Relaxed structures from a DFT study of P at the coincidence interface of Ir(111) with N-terminated TiN(111)

They can include metastable forms and reference structures, such as a clean host or a free molecule. Learned potentials proposed many of the starting structures, and made any amorphous part.

A periodic cell (Ir93N52PTi39), relaxed in r2SCAN with the first 42 atoms held:
185
Lattice="10.8748 0 0 -5.4374 9.4178 0 0.0246 1.0838 21.7513" pbc="T T T"
Ti 7.55 0.943 17.796
Ti -0.409 1.743 17.827
Ti 2.505 2.425 17.762
Ti 5.468 3.04 17.786
Ti 0.479 4.67 17.812
Ti 3.389 5.272 17.8
Ti 1.255 7.512 17.805
Ti 4.16 8.182 17.803
Ti -3.866 8.955 17.81
Ti -0.899 9.644 17.826
Ti 8.428 3.881 17.874
Ti 6.262 5.952 17.871
Ti -1.74 6.808 17.893
N 5.825 1.366 18.747
N 0.884 2.955 18.691
N 3.794 3.553 18.684
N -2.586 10.158 18.69
N 8.801 2.199 18.814
N 6.695 4.219 18.769
N -1.159 5.136 18.775
N 1.765 5.807 18.752
N 4.616 6.474 18.802
N -3.465 7.292 18.777
N -0.461 7.974 18.8
N 5.375 9.483 18.754
N 2.506 8.688 18.97
Ir 9.23 3.09 20.644
Ir 5.172 5.687 20.643
Ir -1.414 7.909 20.645
Ir 1.109 3.146 20.675
Ir 3.842 3.274 20.67
Ir 6.533 3.368 20.664
Ir -0.319 5.431 20.665
Ir 2.393 5.567 20.666
Ir 1.184 7.924 20.712
Ir 3.858 7.929 20.713
Ir 6.763 7.881 20.669
Ir 2.51 10.25 20.707
Ir 5.287 10.157 20.667
Ir -2.848 10.258 20.674
Ir -0.138 10.369 20.663
Ir 7.953 5.562 20.823
Ir -0.232 1.31 1.108
Ir 2.489 1.34 1.095
Ir 7.89 1.319 1.1
Ir 5.187 1.372 1.1
Ir -1.6 3.643 1.143
Ir 1.109 3.661 1.106
Ir 3.826 3.705 1.11
Ir 6.527 3.717 1.142
Ir -0.199 6.024 1.102
Ir 2.486 6.028 1.133
Ir -2.891 6.066 1.141
Ir 5.221 6.076 1.1
Ir -4.261 8.402 1.101
Ir -1.56 8.417 1.11
Ir 1.125 8.409 1.128
Ir 3.866 8.395 1.127
Ir 6.566 0.548 3.311
Ir 9.284 0.546 3.316
Ir 1.124 0.561 3.323
Ir 3.831 0.558 3.325
Ir -0.24 2.904 3.326
Ir 2.475 2.913 3.329
Ir 5.213 2.897 3.335
Ir 7.926 2.894 3.332
Ir -1.586 5.254 3.349
Ir 1.135 5.265 3.323
Ir 3.864 5.274 3.322
Ir 6.584 5.255 3.319
Ir -2.947 7.62 3.335
Ir -0.232 7.629 3.317
Ir 2.499 7.618 3.313
Ir 5.224 7.621 3.308
Ir 3.836 2.114 5.519
Ir 6.56 2.112 5.549
Ir 2.498 4.495 5.518
Ir 5.234 4.461 5.515
Ir -1.577 6.837 5.536
Ir 3.865 6.843 5.532
Ir 6.593 6.825 5.512
Ir 1.11 6.86 5.502
Ir -0.251 9.194 5.539
Ir 5.202 9.186 5.545
Ir 1.133 2.131 5.559
Ir 9.293 2.114 5.553
Ir -0.207 4.481 5.553
Ir 7.955 4.463 5.561
Ir -2.966 9.191 5.566
Ir 2.488 9.188 5.555
Ir 3.921 3.686 7.688
Ir 5.301 5.991 7.685
Ir 2.497 6.127 7.686
Ir -0.228 1.332 7.778
Ir 7.92 1.31 7.767
Ir 2.465 1.381 7.779
Ir 5.15 1.363 7.755
Ir 6.616 3.629 7.778
Ir -1.532 3.661 7.774
Ir 1.191 3.726 7.767
Ir -2.907 6.013 7.76
Ir -0.202 6.083 7.761
Ir -4.341 8.377 7.753
Ir -1.639 8.416 7.783
Ir 3.869 8.428 7.784
Ir 1.096 8.452 7.76
P 3.684 5.296 9.437
Ir 6.352 0.745 9.925
Ir 8.197 2.684 9.945
Ir 6.748 5.01 9.939
Ir -1.478 5.213 9.934
Ir 1.25 5.459 9.931
Ir -3.077 7.505 9.936
Ir -0.291 7.723 9.936
Ir 2.454 7.976 9.945
Ir 3.555 0.577 9.967
Ir 0.055 2.915 9.952
Ir 2.838 3.213 10.014
Ir 5.005 7.148 10.01
Ir -4.692 9.721 9.965
N 5.907 1.402 11.769
N 8.752 2.155 11.788
N 0.779 2.872 11.827
N 3.743 3.594 11.811
N 6.636 4.401 11.826
N 2.564 8.674 11.803
N 5.425 9.452 11.792
N 2.968 0.678 11.869
N -1.304 5.079 11.914
N 1.644 5.754 11.891
N 4.628 6.534 11.891
N -3.318 7.26 11.905
N -0.385 7.927 11.911
Ti 4.242 1.899 12.665
Ti 7.093 2.687 12.705
Ti 2.063 4.044 12.746
Ti 1.266 1.174 12.755
Ti -0.883 3.358 12.778
Ti 4.961 4.822 12.801
Ti 7.899 5.566 12.818
Ti -0.005 6.225 12.795
Ti 2.918 6.996 12.771
Ti 5.857 7.758 12.764
Ti -2.036 8.427 12.806
Ti 0.896 9.154 12.781
Ti 3.77 9.912 12.814
N 7.53 0.955 14.089
N -0.431 1.698 14.093
N 2.496 2.405 14.095
N 5.439 3.115 14.077
N 8.348 3.856 14.119
N 0.4 4.585 14.129
N 3.347 5.304 14.1
N 6.276 6.037 14.14
N 1.266 7.483 14.123
N 4.189 8.211 14.105
N -3.771 8.934 14.123
N -0.83 9.651 14.107
N -1.679 6.756 14.159
Ti 5.862 1.41 15.267
Ti 8.742 2.158 15.303
Ti 0.793 2.898 15.276
Ti 3.771 3.612 15.266
Ti 6.693 4.326 15.321
Ti -1.264 5.082 15.338
Ti 1.718 5.799 15.298
Ti 4.617 6.543 15.312
Ti -3.367 7.253 15.334
Ti -0.391 7.946 15.332
Ti 2.522 8.682 15.315
Ti 5.401 9.443 15.301
Ti -2.509 10.142 15.273
N 4.181 1.911 16.447
N 1.242 1.212 16.456
N 7.111 2.634 16.495
N -0.843 3.385 16.49
N 2.103 4.104 16.45
N 5.022 4.813 16.477
N 7.94 5.548 16.534
N 0.011 6.287 16.505
N 2.931 7.004 16.511
N 5.834 7.731 16.505
N -2.098 8.449 16.49
N 0.843 9.166 16.508
N 3.755 9.899 16.513

A periodic cell (Ir92N52PTi39), relaxed in r2SCAN with the first 42 atoms held:
184
Lattice="10.8748 0 0 -5.4374 9.4178 0 0.0246 1.0838 21.7513" pbc="T T T"
Ti 7.55 0.943 17.796
Ti -0.409 1.743 17.827
Ti 2.505 2.425 17.762
Ti 5.468 3.04 17.786
Ti 0.479 4.67 17.812
Ti 3.389 5.272 17.8
Ti 1.255 7.512 17.805
Ti 4.16 8.182 17.803
Ti -3.866 8.955 17.81
Ti -0.899 9.644 17.826
Ti 8.428 3.881 17.874
Ti 6.262 5.952 17.871
Ti -1.74 6.808 17.893
N 5.825 1.366 18.747
N 0.884 2.955 18.691
N 3.794 3.553 18.684
N -2.586 10.158 18.69
N 8.801 2.199 18.814
N 6.695 4.219 18.769
N -1.159 5.136 18.775
N 1.765 5.807 18.752
N 4.616 6.474 18.802
N -3.465 7.292 18.777
N -0.461 7.974 18.8
N 5.375 9.483 18.754
N 2.506 8.688 18.97
Ir 9.23 3.09 20.644
Ir 5.172 5.687 20.643
Ir -1.414 7.909 20.645
Ir 1.109 3.146 20.675
Ir 3.842 3.274 20.67
Ir 6.533 3.368 20.664
Ir -0.319 5.431 20.665
Ir 2.393 5.567 20.666
Ir 1.184 7.924 20.712
Ir 3.858 7.929 20.713
Ir 6.763 7.881 20.669
Ir 2.51 10.25 20.707
Ir 5.287 10.157 20.667
Ir -2.848 10.258 20.674
Ir -0.138 10.369 20.663
Ir 7.953 5.562 20.823
Ir -0.231 1.307 1.112
Ir 2.488 1.34 1.1
Ir 7.889 1.316 1.106
Ir 5.184 1.368 1.105
Ir -1.601 3.638 1.148
Ir 1.109 3.659 1.11
Ir 3.824 3.703 1.117
Ir 6.525 3.717 1.144
Ir -0.198 6.021 1.119
Ir 2.485 6.026 1.135
Ir 5.217 6.074 1.104
Ir -4.266 8.4 1.111
Ir -1.567 8.417 1.127
Ir 1.121 8.405 1.131
Ir 3.863 8.392 1.134
Ir -2.908 6.057 1.163
Ir 6.562 0.545 3.319
Ir 9.285 0.541 3.327
Ir 1.127 0.556 3.334
Ir 3.834 0.554 3.337
Ir -0.237 2.9 3.335
Ir 2.483 2.909 3.347
Ir 5.205 2.894 3.347
Ir 7.922 2.889 3.339
Ir 6.571 5.247 3.344
Ir 1.131 5.258 3.327
Ir 3.855 5.267 3.336
Ir -2.949 7.611 3.345
Ir -0.221 7.618 3.349
Ir 2.494 7.613 3.324
Ir 5.218 7.613 3.317
Ir -1.587 5.25 3.352
Ir 5.205 4.454 5.538
Ir 1.147 2.13 5.579
Ir 3.829 2.135 5.575
Ir 6.539 2.109 5.556
Ir 9.292 2.111 5.564
Ir -0.207 4.473 5.551
Ir 2.513 4.473 5.562
Ir 7.94 4.466 5.567
Ir -1.59 6.824 5.554
Ir 1.129 6.83 5.55
Ir 3.855 6.808 5.559
Ir 6.576 6.807 5.556
Ir -2.961 9.186 5.563
Ir -0.255 9.185 5.556
Ir 2.485 9.18 5.554
Ir 5.207 9.177 5.557
Ir 6.599 3.589 7.735
Ir 2.478 6.117 7.737
Ir -0.238 1.336 7.781
Ir 5.146 1.317 7.761
Ir 7.917 1.301 7.78
Ir 2.473 1.389 7.79
Ir -1.524 3.662 7.791
Ir 1.233 3.755 7.768
Ir -2.927 5.995 7.774
Ir 5.15 5.98 7.752
Ir -0.215 6.065 7.773
Ir -4.349 8.363 7.783
Ir -1.653 8.405 7.782
Ir 1.11 8.442 7.776
Ir 3.858 8.404 7.774
P 4.767 4.097 9.001
Ir 2.935 3.223 9.748
Ir 3.602 0.579 9.95
Ir 6.386 0.706 9.944
Ir 0.056 2.913 9.935
Ir 6.64 5.047 9.945
Ir -1.48 5.199 9.934
Ir 1.267 5.4 9.911
Ir -3.048 7.505 9.937
Ir -0.281 7.699 9.935
Ir 2.492 7.889 9.944
Ir 8.196 2.682 9.951
Ir 5.086 7.383 9.951
Ir -4.633 9.795 9.964
N 3.724 3.606 11.725
N 5.913 1.411 11.767
N 8.752 2.156 11.789
N 0.772 2.877 11.82
N 6.668 4.394 11.845
N 1.654 5.761 11.839
N 4.625 6.58 11.758
N 2.561 8.682 11.77
N 5.44 9.466 11.775
N 2.98 0.699 11.852
N -1.289 5.089 11.91
N -3.315 7.293 11.904
N -0.379 7.932 11.903
Ti 4.241 1.939 12.632
Ti 4.964 4.873 12.648
Ti 1.275 1.188 12.746
Ti 7.1 2.686 12.723
Ti 2.079 4.052 12.667
Ti 2.929 7.001 12.729
Ti -0.882 3.36 12.768
Ti 7.911 5.592 12.783
Ti 0.007 6.236 12.795
Ti 5.853 7.774 12.776
Ti -2.025 8.45 12.8
Ti 0.899 9.162 12.776
Ti 3.774 9.913 12.803
N 7.531 0.958 14.084
N -0.427 1.703 14.09
N 2.505 2.421 14.072
N 5.433 3.127 14.058
N 8.354 3.866 14.118
N 0.412 4.588 14.116
N 3.366 5.308 14.058
N 6.272 6.046 14.11
N 1.272 7.479 14.108
N 4.191 8.213 14.082
N -3.767 8.944 14.116
N -0.824 9.655 14.102
N -1.675 6.762 14.152
Ti 3.783 3.622 15.227
Ti 5.864 1.402 15.269
Ti 8.746 2.157 15.306
Ti 0.805 2.911 15.263
Ti 6.686 4.337 15.298
Ti -1.268 5.08 15.329
Ti 1.716 5.803 15.285
Ti 4.618 6.544 15.286
Ti -3.361 7.259 15.326
Ti -0.386 7.949 15.327
Ti 2.53 8.679 15.299
Ti 5.405 9.448 15.297
Ti -2.505 10.141 15.268
N 1.245 1.218 16.45
N 4.183 1.921 16.434
N 2.11 4.109 16.438
N 7.11 2.639 16.487
N -0.84 3.388 16.484
N 5.023 4.819 16.462
N 7.94 5.553 16.526
N 0.019 6.287 16.498
N 2.935 7.001 16.501
N 5.835 7.731 16.494
N -2.097 8.452 16.486
N 0.845 9.168 16.504
N 3.757 9.9 16.51

A periodic cell (Ir92N52PTi39), relaxed in r2SCAN with the first 42 atoms held:
184
Lattice="10.8748 0 0 -5.4374 9.4178 0 0.0246 1.0838 21.7513" pbc="T T T"
Ti 7.55 0.943 17.796
Ti -0.409 1.743 17.827
Ti 2.505 2.425 17.762
Ti 5.468 3.04 17.786
Ti 0.479 4.67 17.812
Ti 3.389 5.272 17.8
Ti 1.255 7.512 17.805
Ti 4.16 8.182 17.803
Ti -3.866 8.955 17.81
Ti -0.899 9.644 17.826
Ti 8.428 3.881 17.874
Ti 6.262 5.952 17.871
Ti -1.74 6.808 17.893
N 5.825 1.366 18.747
N 0.884 2.955 18.691
N 3.794 3.553 18.684
N -2.586 10.158 18.69
N 8.801 2.199 18.814
N 6.695 4.219 18.769
N -1.159 5.136 18.775
N 1.765 5.807 18.752
N 4.616 6.474 18.802
N -3.465 7.292 18.777
N -0.461 7.974 18.8
N 5.375 9.483 18.754
N 2.506 8.688 18.97
Ir 9.23 3.09 20.644
Ir 5.172 5.687 20.643
Ir -1.414 7.909 20.645
Ir 1.109 3.146 20.675
Ir 3.842 3.274 20.67
Ir 6.533 3.368 20.664
Ir -0.319 5.431 20.665
Ir 2.393 5.567 20.666
Ir 1.184 7.924 20.712
Ir 3.858 7.929 20.713
Ir 6.763 7.881 20.669
Ir 2.51 10.25 20.707
Ir 5.287 10.157 20.667
Ir -2.848 10.258 20.674
Ir -0.138 10.369 20.663
Ir 7.953 5.562 20.823
Ir -0.227 1.303 1.116
Ir 2.493 1.338 1.103
Ir 7.897 1.315 1.109
Ir 5.189 1.367 1.11
Ir -1.595 3.638 1.147
Ir 1.109 3.656 1.112
Ir 3.828 3.702 1.114
Ir 6.529 3.715 1.147
Ir -0.196 6.024 1.108
Ir 2.49 6.025 1.137
Ir 5.223 6.074 1.104
Ir -4.258 8.4 1.11
Ir -1.555 8.411 1.116
Ir 1.128 8.405 1.137
Ir 3.87 8.394 1.135
Ir -2.889 6.062 1.151
Ir 6.569 0.545 3.317
Ir 9.282 0.535 3.343
Ir 1.135 0.55 3.342
Ir 3.844 0.556 3.341
Ir -0.238 2.904 3.344
Ir 2.485 2.906 3.333
Ir 5.218 2.897 3.35
Ir 7.924 2.892 3.34
Ir 1.143 5.256 3.326
Ir 3.868 5.266 3.336
Ir 6.585 5.253 3.33
Ir -2.941 7.608 3.347
Ir 2.506 7.607 3.318
Ir 5.228 7.611 3.315
Ir -1.585 5.251 3.357
Ir -0.212 7.618 3.353
Ir -0.207 4.467 5.548
Ir 2.511 4.481 5.54
Ir 1.147 6.829 5.547
Ir 1.132 2.125 5.552
Ir 3.845 2.116 5.563
Ir 6.561 2.103 5.57
Ir 9.289 2.102 5.562
Ir 5.227 4.461 5.55
Ir 7.951 4.455 5.571
Ir -1.571 6.83 5.553
Ir 3.873 6.819 5.56
Ir 6.589 6.811 5.554
Ir -2.956 9.188 5.565
Ir -0.235 9.18 5.558
Ir 2.492 9.174 5.568
Ir 5.213 9.17 5.558
Ir 3.897 3.696 7.75
Ir -0.194 6.049 7.745
Ir -0.241 1.328 7.773
Ir 5.171 1.343 7.78
Ir 7.921 1.29 7.794
Ir 2.444 1.379 7.77
Ir 6.59 3.635 7.793
Ir -1.54 3.651 7.772
Ir 1.208 3.744 7.777
Ir -2.899 6.001 7.77
Ir 5.243 5.963 7.772
Ir 2.535 6.088 7.771
Ir -4.317 8.371 7.776
Ir -1.587 8.39 7.785
Ir 1.118 8.413 7.763
Ir 3.885 8.389 7.773
Ir 6.368 0.63 9.947
Ir 8.159 2.699 9.943
Ir 0.038 2.921 9.939
Ir 2.768 3.19 9.94
Ir 6.703 5.056 9.93
Ir -1.478 5.214 9.918
Ir 1.244 5.436 9.912
Ir -2.979 7.492 9.932
Ir 2.525 7.816 9.926
Ir 3.482 0.625 9.978
Ir 5.096 7.314 9.954
Ir -4.67 9.77 9.966
P -0.642 8.165 10.239
N 3.714 3.64 11.67
N 2.511 8.68 11.733
N 5.894 1.404 11.77
N 8.738 2.163 11.776
N 0.766 2.888 11.811
N 6.654 4.407 11.801
N 1.596 5.79 11.828
N 4.612 6.564 11.751
N 5.42 9.459 11.766
N 2.959 0.665 11.902
N -1.284 5.124 11.897
N -3.298 7.291 11.905
N -0.42 7.928 11.879
Ti 4.21 1.942 12.596
Ti 4.937 4.858 12.649
Ti 7.079 2.694 12.71
Ti 2.043 4.083 12.693
Ti 2.903 7.005 12.712
Ti 1.245 1.188 12.755
Ti -0.897 3.383 12.754
Ti 7.901 5.59 12.788
Ti 5.846 7.763 12.753
Ti 0.886 9.19 12.818
Ti 3.75 9.912 12.784
Ti -0.018 6.241 12.892
Ti -2.094 8.455 12.949
N 5.42 3.132 14.043
N 3.349 5.315 14.048
N 7.533 0.964 14.076
N -0.441 1.705 14.079
N 2.501 2.426 14.064
N 8.344 3.867 14.105
N 0.405 4.58 14.112
N 6.265 6.043 14.106
N 1.257 7.49 14.11
N 4.18 8.211 14.069
N -3.787 8.945 14.121
N -0.825 9.662 14.115
N -1.681 6.757 14.166
Ti 3.778 3.624 15.218
Ti 5.849 1.405 15.26
Ti 8.736 2.149 15.289
Ti 0.791 2.924 15.259
Ti 6.681 4.339 15.295
Ti -1.28 5.087 15.337
Ti 1.72 5.807 15.291
Ti 4.609 6.543 15.276
Ti -3.366 7.25 15.336
Ti 2.522 8.674 15.292
Ti 5.417 9.439 15.282
Ti -2.51 10.164 15.278
Ti -0.393 7.952 15.359
N 1.235 1.219 16.449
N 4.178 1.93 16.439
N 2.104 4.108 16.438
N 7.109 2.642 16.481
N -0.846 3.383 16.483
N 5.018 4.82 16.458
N 7.929 5.547 16.533
N 0.015 6.288 16.504
N 2.936 7.003 16.502
N 5.824 7.733 16.495
N -2.102 8.454 16.493
N 0.845 9.172 16.507
N 3.752 9.901 16.503

A periodic cell (Ir92N52PTi39), relaxed in r2SCAN with the first 42 atoms held:
184
Lattice="10.8748 0 0 -5.4374 9.4178 0 0.0246 1.0838 21.7513" pbc="T T T"
Ti 7.55 0.943 17.796
Ti -0.409 1.743 17.827
Ti 2.505 2.425 17.762
Ti 5.468 3.04 17.786
Ti 0.479 4.67 17.812
Ti 3.389 5.272 17.8
Ti 1.255 7.512 17.805
Ti 4.16 8.182 17.803
Ti -3.866 8.955 17.81
Ti -0.899 9.644 17.826
Ti 8.428 3.881 17.874
Ti 6.262 5.952 17.871
Ti -1.74 6.808 17.893
N 5.825 1.366 18.747
N 0.884 2.955 18.691
N 3.794 3.553 18.684
N -2.586 10.158 18.69
N 8.801 2.199 18.814
N 6.695 4.219 18.769
N -1.159 5.136 18.775
N 1.765 5.807 18.752
N 4.616 6.474 18.802
N -3.465 7.292 18.777
N -0.461 7.974 18.8
N 5.375 9.483 18.754
N 2.506 8.688 18.97
Ir 9.23 3.09 20.644
Ir 5.172 5.687 20.643
Ir -1.414 7.909 20.645
Ir 1.109 3.146 20.675
Ir 3.842 3.274 20.67
Ir 6.533 3.368 20.664
Ir -0.319 5.431 20.665
Ir 2.393 5.567 20.666
Ir 1.184 7.924 20.712
Ir 3.858 7.929 20.713
Ir 6.763 7.881 20.669
Ir 2.51 10.25 20.707
Ir 5.287 10.157 20.667
Ir -2.848 10.258 20.674
Ir -0.138 10.369 20.663
Ir 7.953 5.562 20.823
Ir -0.239 1.314 1.113
Ir 2.484 1.344 1.1
Ir 7.882 1.323 1.105
Ir 5.178 1.374 1.109
Ir -1.61 3.651 1.148
Ir 1.103 3.666 1.109
Ir 3.816 3.709 1.117
Ir 6.518 3.726 1.147
Ir -0.207 6.03 1.119
Ir 2.478 6.031 1.14
Ir 5.21 6.076 1.11
Ir -4.269 8.402 1.114
Ir -1.568 8.418 1.127
Ir 1.118 8.41 1.139
Ir 3.86 8.395 1.134
Ir -2.909 6.065 1.159
Ir 9.269 0.55 3.325
Ir 1.11 0.565 3.327
Ir 3.823 0.567 3.342
Ir 6.553 0.557 3.318
Ir -0.255 2.91 3.325
Ir 2.464 2.919 3.344
Ir 5.196 2.909 3.349
Ir 7.909 2.902 3.338
Ir 1.121 5.269 3.33
Ir 3.844 5.275 3.347
Ir 6.558 5.258 3.349
Ir 2.487 7.619 3.331
Ir 5.206 7.619 3.321
Ir -1.6 5.258 3.374
Ir -2.965 7.623 3.363
Ir -0.229 7.628 3.356
Ir -1.605 6.843 5.549
Ir 1.112 2.141 5.557
Ir 3.812 2.134 5.554
Ir 6.532 2.127 5.561
Ir 9.266 2.123 5.557
Ir -0.229 4.488 5.56
Ir 2.488 4.489 5.572
Ir 5.184 4.466 5.577
Ir 7.916 4.471 5.575
Ir 1.121 6.845 5.567
Ir 3.838 6.822 5.578
Ir 6.55 6.823 5.563
Ir -2.984 9.196 5.559
Ir -0.264 9.2 5.558
Ir 2.469 9.19 5.561
Ir 5.18 9.186 5.554
Ir 2.413 1.36 7.736
Ir 7.893 1.324 7.773
Ir -0.269 1.353 7.775
Ir 5.13 1.364 7.753
Ir -1.574 3.669 7.778
Ir 6.56 3.66 7.78
Ir 1.147 3.756 7.775
Ir -2.949 6.024 7.772
Ir 5.211 5.984 7.792
Ir -0.242 6.088 7.764
Ir 2.498 6.082 7.801
Ir -4.369 8.384 7.785
Ir -1.666 8.429 7.783
Ir 3.839 8.41 7.774
Ir 1.086 8.454 7.781
Ir 3.821 3.718 7.996
Ir 6.377 0.738 9.932
Ir -0.001 2.929 9.933
Ir 6.69 5.05 9.932
Ir -1.52 5.226 9.93
Ir 1.163 5.454 9.925
Ir 5.077 7.356 9.949
Ir -3.06 7.547 9.934
Ir -0.308 7.728 9.928
Ir 2.474 7.917 9.938
Ir 3.575 0.697 9.96
Ir 8.162 2.702 9.953
Ir -4.65 9.818 9.956
P 3.733 2.953 10.054
N 3.796 3.552 11.583
N 4.644 6.555 11.742
N 5.928 1.401 11.792
N 8.77 2.154 11.774
N 0.817 2.895 11.77
N 6.677 4.392 11.806
N 1.671 5.729 11.814
N 2.577 8.67 11.776
N 5.455 9.462 11.766
N 2.997 0.71 11.888
N -1.279 5.086 11.901
N -3.306 7.275 11.89
N -0.364 7.92 11.904
Ti 1.289 1.193 12.728
Ti 7.125 2.687 12.714
Ti 2.052 4.047 12.737
Ti 5.021 4.904 12.695
Ti 2.94 6.979 12.709
Ti 4.291 1.857 12.778
Ti -0.852 3.359 12.766
Ti 7.928 5.582 12.806
Ti 0.025 6.221 12.807
Ti 5.866 7.772 12.769
Ti -2.018 8.435 12.778
Ti 0.914 9.148 12.772
Ti 3.783 9.91 12.797
N 3.376 5.293 14.039
N 7.55 0.951 14.087
N -0.411 1.696 14.078
N 2.526 2.418 14.068
N 5.453 3.125 14.062
N 8.368 3.856 14.109
N 0.432 4.574 14.093
N 6.276 6.036 14.091
N -1.666 6.755 14.145
N 1.292 7.47 14.104
N 4.203 8.205 14.074
N -3.759 8.938 14.112
N -0.805 9.638 14.103
Ti 3.795 3.622 15.236
Ti 5.889 1.404 15.281
Ti 8.76 2.157 15.3
Ti 0.826 2.899 15.261
Ti 6.692 4.317 15.298
Ti -1.242 5.071 15.324
Ti 1.737 5.797 15.281
Ti 4.622 6.533 15.275
Ti -3.358 7.24 15.32
Ti -0.389 7.961 15.319
Ti 2.546 8.667 15.292
Ti 5.414 9.444 15.291
Ti -2.51 10.143 15.271
N 4.191 1.914 16.437
N 2.12 4.105 16.438
N 1.249 1.21 16.453
N 7.124 2.635 16.492
N -0.832 3.385 16.483
N 5.031 4.815 16.465
N 7.951 5.551 16.522
N 0.028 6.282 16.491
N 2.941 7.002 16.502
N 5.841 7.728 16.49
N -2.093 8.441 16.483
N 0.855 9.162 16.504
N 3.764 9.896 16.506

A periodic cell (Ir93N52PTi39), relaxed in r2SCAN with the first 42 atoms held:
185
Lattice="10.8748 0 0 -5.4374 9.4178 0 0.0246 1.0838 21.7513" pbc="T T T"
Ti 7.55 0.943 17.796
Ti -0.409 1.743 17.827
Ti 2.505 2.425 17.762
Ti 5.468 3.04 17.786
Ti 0.479 4.67 17.812
Ti 3.389 5.272 17.8
Ti 1.255 7.512 17.805
Ti 4.16 8.182 17.803
Ti -3.866 8.955 17.81
Ti -0.899 9.644 17.826
Ti 8.428 3.881 17.874
Ti 6.262 5.952 17.871
Ti -1.74 6.808 17.893
N 5.825 1.366 18.747
N 0.884 2.955 18.691
N 3.794 3.553 18.684
N -2.586 10.158 18.69
N 8.801 2.199 18.814
N 6.695 4.219 18.769
N -1.159 5.136 18.775
N 1.765 5.807 18.752
N 4.616 6.474 18.802
N -3.465 7.292 18.777
N -0.461 7.974 18.8
N 5.375 9.483 18.754
N 2.506 8.688 18.97
Ir 9.23 3.09 20.644
Ir 5.172 5.687 20.643
Ir -1.414 7.909 20.645
Ir 1.109 3.146 20.675
Ir 3.842 3.274 20.67
Ir 6.533 3.368 20.664
Ir -0.319 5.431 20.665
Ir 2.393 5.567 20.666
Ir 1.184 7.924 20.712
Ir 3.858 7.929 20.713
Ir 6.763 7.881 20.669
Ir 2.51 10.25 20.707
Ir 5.287 10.157 20.667
Ir -2.848 10.258 20.674
Ir -0.138 10.369 20.663
Ir 7.953 5.562 20.823
Ir -0.232 1.31 1.108
Ir 2.49 1.339 1.096
Ir 7.89 1.318 1.1
Ir 5.187 1.369 1.1
Ir -1.601 3.644 1.143
Ir 1.109 3.66 1.106
Ir 3.825 3.705 1.108
Ir 6.526 3.717 1.139
Ir -0.199 6.025 1.1
Ir 2.484 6.028 1.132
Ir -2.89 6.064 1.142
Ir 5.221 6.076 1.099
Ir -4.261 8.402 1.104
Ir -1.56 8.413 1.108
Ir 1.122 8.408 1.125
Ir 3.864 8.393 1.128
Ir 3.832 0.55 3.321
Ir 6.567 0.545 3.309
Ir 9.284 0.544 3.317
Ir 1.124 0.559 3.323
Ir -0.241 2.902 3.326
Ir 2.474 2.909 3.327
Ir 5.211 2.894 3.329
Ir 7.925 2.893 3.329
Ir 1.132 5.262 3.322
Ir 3.86 5.274 3.318
Ir 6.585 5.255 3.315
Ir -2.939 7.62 3.333
Ir -0.219 7.619 3.338
Ir 2.497 7.616 3.315
Ir 5.224 7.62 3.303
Ir -1.585 5.251 3.353
Ir 3.842 2.103 5.505
Ir 6.557 2.107 5.542
Ir 2.496 4.49 5.519
Ir 5.236 4.463 5.495
Ir -1.579 6.831 5.544
Ir 1.129 6.844 5.539
Ir 3.859 6.837 5.532
Ir 6.602 6.824 5.504
Ir -0.251 9.184 5.541
Ir 2.481 9.186 5.549
Ir 5.197 9.185 5.546
Ir 1.128 2.13 5.56
Ir 9.291 2.11 5.556
Ir -0.211 4.476 5.553
Ir 7.952 4.46 5.562
Ir -2.97 9.19 5.572
Ir 3.877 3.677 7.644
Ir 5.238 6.043 7.64
Ir 6.607 3.626 7.731
Ir 2.492 6.117 7.726
Ir -0.238 1.334 7.777
Ir 7.91 1.307 7.768
Ir 2.458 1.378 7.773
Ir 5.145 1.35 7.751
Ir -1.541 3.66 7.782
Ir 1.203 3.749 7.788
Ir -2.914 5.998 7.768
Ir -0.212 6.077 7.776
Ir -4.346 8.37 7.759
Ir -1.649 8.414 7.786
Ir 1.094 8.444 7.771
Ir 3.852 8.417 7.78
P 4.473 4.889 9.536
Ir 6.35 0.739 9.926
Ir 8.191 2.677 9.945
Ir 0.042 2.911 9.942
Ir -1.472 5.204 9.936
Ir 1.247 5.447 9.925
Ir -3.073 7.5 9.937
Ir -0.312 7.716 9.94
Ir 2.452 7.931 9.943
Ir 3.557 0.591 9.962
Ir 2.901 3.34 10.041
Ir 6.701 4.981 9.957
Ir 4.957 7.162 9.993
Ir -4.669 9.75 9.958
N 5.904 1.407 11.772
N 8.752 2.159 11.786
N 0.791 2.88 11.815
N 2.555 8.675 11.787
N 5.427 9.459 11.772
N 2.967 0.689 11.862
N 3.748 3.618 11.862
N 6.64 4.396 11.869
N -1.288 5.082 11.91
N 1.646 5.758 11.866
N 4.619 6.528 11.882
N -3.317 7.276 11.907
N -0.392 7.931 11.91
Ti 4.237 1.906 12.667
Ti 7.098 2.684 12.713
Ti 5.851 7.762 12.742
Ti 1.263 1.185 12.752
Ti -0.874 3.356 12.777
Ti 2.061 4.06 12.759
Ti 7.908 5.573 12.784
Ti -0.001 6.235 12.803
Ti 2.916 6.997 12.752
Ti -2.038 8.44 12.814
Ti 0.894 9.159 12.776
Ti 3.772 9.911 12.806
Ti 4.969 4.838 12.862
N 7.531 0.956 14.086
N -0.43 1.7 14.087
N 2.495 2.407 14.101
N 5.442 3.117 14.089
N 8.353 3.862 14.122
N 0.402 4.588 14.127
N 3.341 5.315 14.109
N 6.281 6.045 14.142
N 1.265 7.486 14.119
N 4.189 8.213 14.097
N -3.773 8.938 14.12
N -0.831 9.654 14.108
N -1.676 6.759 14.159
Ti 5.861 1.416 15.267
Ti 8.747 2.155 15.303
Ti 0.793 2.9 15.275
Ti 3.77 3.612 15.278
Ti 6.699 4.328 15.327
Ti -1.263 5.085 15.335
Ti 1.721 5.802 15.298
Ti 4.611 6.553 15.314
Ti -3.37 7.251 15.329
Ti -0.392 7.95 15.336
Ti 2.519 8.685 15.309
Ti 5.404 9.445 15.295
Ti -2.513 10.145 15.274
N 4.18 1.912 16.449
N 1.241 1.212 16.456
N 7.114 2.635 16.496
N -0.842 3.386 16.489
N 2.102 4.106 16.453
N 5.024 4.816 16.48
N 7.941 5.551 16.534
N 0.009 6.29 16.505
N 2.931 7.008 16.512
N 5.834 7.734 16.504
N -2.098 8.451 16.489
N 0.844 9.166 16.508
N 3.754 9.9 16.511
